Relaxed point defects in AgAlCdBeS4 (I-4)

Each is one defect in a periodic cell, named by the atoms that it adds and removes. Nearby atoms may have rearranged, and its site needn't be the most stable one. Unless it was free, the lattice is the bulk crystal's, which may come from another functional.

Pd in place of one Ag atom (Ag5Al6Be6Cd6PdS24, charge +3, atomic moments summing to 1.6 μB), loosely relaxed in r2SCAN+rVV10:
48
Lattice="2.7796 -8.3388 -5.1433 2.7796 8.3388 -5.1433 8.3388 -2.7796 5.1433" pbc="T T T"
S 6.854 0.482 -8.239
Cd 5.411 -2.874 -7.903
Cd 5.404 2.824 -7.442
S 6.855 -0.964 -6.647
S 4.033 -4.446 -6.45
S 3.942 1.102 -6.403
Al 5.851 -5.191 -5.523
Al 5.417 0.08 -5.082
Pd 2.802 -8.224 -5.041
Ag 8.353 -2.911 -5.049
S 12.232 -4.026 -3.928
S 9.979 -1.434 -3.881
S 6.668 1.476 -3.882
S 6.601 -4.134 -3.773
S 4.43 -1.453 -3.807
S 4.485 4.136 -3.802
Cd 8.398 -5.574 -2.605
Be 5.518 -2.724 -2.559
Be 11.058 -2.731 -2.616
Cd 2.72 -0.008 -2.602
Cd 8.324 0.022 -2.6
Be 5.598 2.766 -2.629
Be 5.968 -8.486 -2.54
S 9.796 -3.872 -1.41
S 6.903 -1.683 -1.379
S 4.277 1.64 -1.376
S 9.789 1.71 -1.394
S 6.873 3.893 -1.381
S 9.863 -9.5 -1.298
S 6.991 -7.236 -1.32
S 4.209 -3.849 -1.337
S 1.261 -1.582 -1.179
Al 8.361 -2.772 -0.063
Al 8.333 2.782 -0.094
Al 8.411 -8.336 0.04
Ag 5.588 -5.544 -0.045
Ag 11.056 -5.477 0.011
Al 2.812 -2.743 0.043
Ag 5.701 0.047 -0.027
Ag 11.06 0.133 0.048
S 7.316 -4.265 1.254
S 4.083 -1.375 1.294
S 9.444 -1.329 1.295
S 7.323 1.36 1.329
S 9.499 -6.88 1.371
Cd 5.683 -2.881 2.543
Be 8.367 -0.053 2.524
Be 8.343 -5.532 2.564

Pd in place of one Ag atom (Ag11Al12Be12Cd12PdS48, charge +1, atomic moments summing to 1.6 μB), relaxed in r2SCAN+rVV10:
96
Lattice="-8.3388 -8.3388 -5.1433 -8.3388 8.3388 5.1433 -5.5592 5.5592 -10.2867" pbc="T T T"
Pd -13.893 -2.781 -15.175
Cd -13.874 0.009 -12.846
S -12.463 -3.874 -11.638
S -18.066 1.743 -11.61
S -12.437 1.684 -11.611
Ag -11.127 -0.006 -10.272
Al -8.384 2.727 -10.324
Al -13.9 2.774 -10.279
Ag -16.661 5.567 -10.276
Ag -11.135 5.554 -10.271
Al -19.479 2.813 -10.228
S -14.993 1.305 -8.971
S -7.276 4.216 -9.028
S -20.512 6.901 -9.025
S -9.435 -4.28 -8.912
S -12.804 -1.34 -8.947
S -9.437 1.321 -8.936
S -18.342 4.24 -8.936
S -12.81 4.219 -8.944
S -14.969 6.891 -8.948
S -9.445 6.879 -8.933
Cd -11.103 -2.765 -7.703
Be -13.902 -0.011 -7.708
Be -8.34 -0.011 -7.7
Cd -16.651 2.76 -7.701
Cd -11.131 2.773 -7.696
Cd -5.578 2.758 -7.711
Be -19.443 5.54 -7.706
Be -13.898 5.55 -7.702
Be -8.348 5.565 -7.71
Cd -16.68 8.299 -7.714
Cd -11.137 8.335 -7.686
S -15.218 -1.108 -6.456
S -12.578 1.081 -6.464
S -7.007 1.088 -6.464
S -15.229 4.462 -6.454
S -9.644 4.454 -6.473
S -18.147 6.634 -6.451
S -12.566 6.634 -6.459
S -6.998 6.646 -6.49
S -15.231 10.002 -6.469
S -9.663 -1.093 -6.448
S -9.566 -6.765 -6.341
Ag -8.356 8.354 -5.179
Ag -8.339 -2.785 -5.122
Al -11.119 0.007 -5.13
Al -5.546 -0.006 -5.134
Ag -13.892 2.775 -5.13
Ag -8.323 2.778 -5.126
Ag -2.788 2.786 -5.148
Al -16.692 5.525 -5.117
Al -11.098 5.553 -5.14
Al -5.557 5.554 -5.135
Ag -13.902 8.312 -5.127
S -10.022 -4.108 -3.78
S -12.221 -1.452 -3.802
S -6.657 -1.444 -3.807
S -15.576 1.439 -3.797
S -4.451 1.449 -3.798
S -10.012 1.45 -3.805
S -12.192 4.103 -3.814
S -6.632 4.103 -3.798
S -15.605 6.998 -3.809
S -10.011 7.018 -3.824
S -12.217 9.661 -3.807
Be -11.124 -2.764 -2.551
Be -5.568 -2.777 -2.579
Cd -13.883 0.008 -2.561
Cd -2.787 -0.005 -2.552
Be -11.092 2.786 -2.571
Be -5.544 2.772 -2.552
Cd -13.873 5.58 -2.599
Cd -8.333 5.56 -2.57
Be -11.105 8.335 -2.566
Cd -8.326 0.016 -2.545
Be -16.637 2.751 -2.534
S -9.785 -1.686 -1.321
S -4.254 -1.691 -1.327
S -12.418 1.691 -1.333
S -6.875 1.71 -1.296
S -4.16 3.824 -1.322
S -15.337 3.896 -1.335
S -9.777 3.88 -1.314
S -12.431 7.248 -1.323
S -9.783 9.429 -1.32
Al -13.852 2.828 -0.046
Al -8.325 2.811 0.032
Ag -5.529 5.524 -0.012
Ag -11.112 5.556 0.007
Al -8.334 8.332 0.007
Al -2.752 2.753 0.063
S -12.794 4.227 1.347
S -9.44 6.898 1.35
S -7.238 4.28 1.376
Be -8.378 5.587 2.61
S -7.104 6.77 3.937

Pd in place of one Ag atom (Ag11Al12Be12Cd12PdS48, charge -1), relaxed in r2SCAN+rVV10:
96
Lattice="-8.3388 -8.3388 -5.1433 -8.3388 8.3388 5.1433 -5.5592 5.5592 -10.2867" pbc="T T T"
Cd -14.009 -0.222 -13.15
S -12.542 1.599 -11.76
S -12.437 -3.873 -11.616
S -18.034 1.725 -11.62
Al -13.885 2.731 -10.358
Al -13.887 -2.771 -10.293
Ag -16.711 0.048 -10.298
Ag -11.151 0.067 -10.341
Al -8.311 2.824 -10.268
S -9.407 -4.232 -8.957
S -12.778 -1.329 -8.963
S -14.963 1.308 -8.982
S -9.417 1.334 -8.977
S -12.816 4.204 -9.009
S -7.191 4.337 -9.036
S -20.373 6.811 -8.97
S -14.99 6.893 -8.965
S -9.432 6.897 -8.952
S -18.317 4.183 -8.941
Cd -5.58 2.844 -7.786
Cd -11.109 -2.799 -7.706
Be -13.88 -0.01 -7.727
Be -8.335 0.006 -7.721
Cd -16.634 2.737 -7.718
Cd -11.12 2.778 -7.746
Be -19.388 5.519 -7.694
Be -13.893 5.543 -7.744
Be -8.313 5.551 -7.728
Cd -16.681 8.349 -7.706
Cd -11.107 8.353 -7.715
S -9.688 -6.652 -6.503
S -15.219 -1.087 -6.48
S -9.666 -1.086 -6.471
S -12.561 1.094 -6.486
S -6.995 1.107 -6.504
S -15.208 4.461 -6.48
S -9.669 4.46 -6.494
S -12.565 6.641 -6.498
S -15.225 10.036 -6.462
S -7.051 6.647 -6.419
S -18.104 6.654 -6.441
Al -5.564 0.014 -5.155
Ag -8.314 2.788 -5.167
Al -11.114 5.558 -5.162
Ag -13.883 8.34 -5.16
Ag -13.893 -2.771 -5.131
Ag -8.336 -2.797 -5.145
Al -16.668 0 -5.137
Al -11.124 0.005 -5.141
Ag -13.883 2.771 -5.142
Ag -2.779 2.78 -5.127
Al -16.646 5.559 -5.135
Al -11.157 11.151 -5.149
Pd -8.438 -7.801 -4.849
S -10.081 -4.066 -3.837
S -12.249 -1.401 -3.79
S -6.653 -1.446 -3.827
S -15.572 1.449 -3.814
S -4.476 1.448 -3.81
S -10.005 1.455 -3.833
S -12.196 4.11 -3.82
S -6.641 4.11 -3.819
S -15.558 7.008 -3.802
S -10.036 7.016 -3.826
S -12.211 9.674 -3.812
Be -11.149 -2.75 -2.584
Be -5.587 -2.82 -2.586
Cd -8.341 -0.007 -2.564
Cd -2.782 -0.019 -2.558
Be -16.68 2.757 -2.559
Be -11.097 2.777 -2.588
Be -5.559 2.784 -2.571
Cd -8.33 5.574 -2.593
Be -11.122 8.346 -2.574
Cd -13.975 -0.018 -2.46
Cd -13.891 5.536 -2.543
S -12.421 1.694 -1.362
S -9.802 -1.688 -1.334
S -4.249 -1.721 -1.337
S -6.887 1.692 -1.322
S -15.341 3.846 -1.313
S -9.771 3.876 -1.341
S -4.246 3.872 -1.324
S -12.442 7.252 -1.327
S -9.786 9.425 -1.323
Ag -11.136 0.007 -0.004
Ag -5.535 -0.004 -0.004
Al -13.862 2.759 -0.001
Al -8.33 2.795 0.01
Al -2.769 2.77 -0.014
Ag -11.085 5.576 -0.007
S -12.781 4.246 1.304
S -9.408 6.89 1.341
S -7.246 4.248 1.352
Be -8.309 5.596 2.63
S -7.115 6.727 3.949

Pd in place of one Ag atom (Ag11Al12Be12Cd12PdS48, atomic moments summing to 0.8 μB), relaxed in r2SCAN+rVV10:
96
Lattice="-8.3388 -8.3388 -5.1433 -8.3388 8.3388 5.1433 -5.5592 5.5592 -10.2867" pbc="T T T"
Pd -13.895 -2.776 -15.413
Cd -13.869 -0.036 -12.927
S -12.448 -3.874 -11.643
S -17.998 1.689 -11.611
S -12.453 1.673 -11.645
Al -13.891 -2.779 -10.304
Ag -11.122 0.002 -10.297
Al -13.892 2.766 -10.297
Al -8.364 2.763 -10.308
S -7.247 4.265 -9.067
S -20.536 6.851 -9.067
S -12.804 -1.331 -8.962
S -14.983 1.315 -8.965
S -9.435 1.326 -8.951
S -18.334 4.219 -8.95
S -12.806 4.219 -8.959
S -14.974 6.889 -8.954
S -9.446 6.9 -8.959
S -9.434 -4.248 -8.94
Cd -5.576 2.816 -7.785
Be -8.33 5.565 -7.757
Cd -11.108 -2.766 -7.713
Be -13.895 -0.006 -7.712
Be -8.334 0.004 -7.706
Cd -16.655 2.762 -7.7
Cd -11.122 2.775 -7.708
Be -19.456 5.548 -7.749
Be -13.893 5.55 -7.712
Cd -16.679 8.323 -7.718
Cd -11.123 8.344 -7.697
S -15.222 -1.09 -6.459
S -9.669 -1.079 -6.46
S -12.574 1.09 -6.464
S -6.978 1.106 -6.496
S -15.221 4.466 -6.458
S -9.642 4.466 -6.497
S -18.144 6.641 -6.483
S -12.563 6.64 -6.467
S -6.994 6.645 -6.509
S -15.232 10.004 -6.462
S -9.624 -6.644 -6.355
Ag -8.322 2.776 -5.162
Al -11.091 5.555 -5.153
Ag -8.32 8.318 -5.159
Al -11.128 -5.528 -5.116
Ag -13.894 -2.773 -5.121
Ag -8.34 -2.771 -5.132
Al -16.67 -0.002 -5.117
Al -11.124 0.007 -5.125
Al -5.538 0.017 -5.141
Ag -13.906 2.769 -5.116
Ag -2.792 2.788 -5.147
Al -16.692 5.548 -5.14
Ag -13.888 8.325 -5.124
Al -11.096 11.097 -5.112
S -10.023 -4.09 -3.795
S -12.221 -1.433 -3.782
S -6.647 -1.434 -3.822
S -15.585 1.445 -3.775
S -4.443 1.449 -3.788
S -10.008 1.461 -3.818
S -12.19 4.109 -3.824
S -6.638 4.108 -3.825
S -15.601 7.006 -3.814
S -10.01 7.008 -3.815
S -12.198 9.65 -3.794
Be -11.114 -2.765 -2.558
Be -5.565 -2.777 -2.587
Cd -8.325 0.013 -2.564
Be -11.097 2.787 -2.576
Be -5.547 2.788 -2.569
Cd -13.876 5.579 -2.592
Cd -8.319 5.557 -2.571
Be -11.1 8.328 -2.556
Cd -13.93 -0.022 -2.498
Cd -2.743 0.03 -2.496
Be -16.669 2.78 -2.53
S -9.778 -1.679 -1.326
S -4.243 -1.689 -1.342
S -12.425 1.694 -1.344
S -6.879 1.709 -1.319
S -15.332 3.901 -1.334
S -9.779 3.881 -1.319
S -4.225 3.889 -1.326
S -12.428 7.243 -1.315
S -9.779 9.426 -1.31
Ag -11.11 0.01 -0.002
Ag -5.567 -0.003 -0.004
Al -13.871 2.797 -0.029
Al -8.326 2.799 0.017
Ag -11.093 5.568 0.026
S -12.8 4.228 1.331
S -7.245 4.255 1.362
S -9.424 6.899 1.374
Be -8.343 5.568 2.624
S -7.043 6.653 3.937
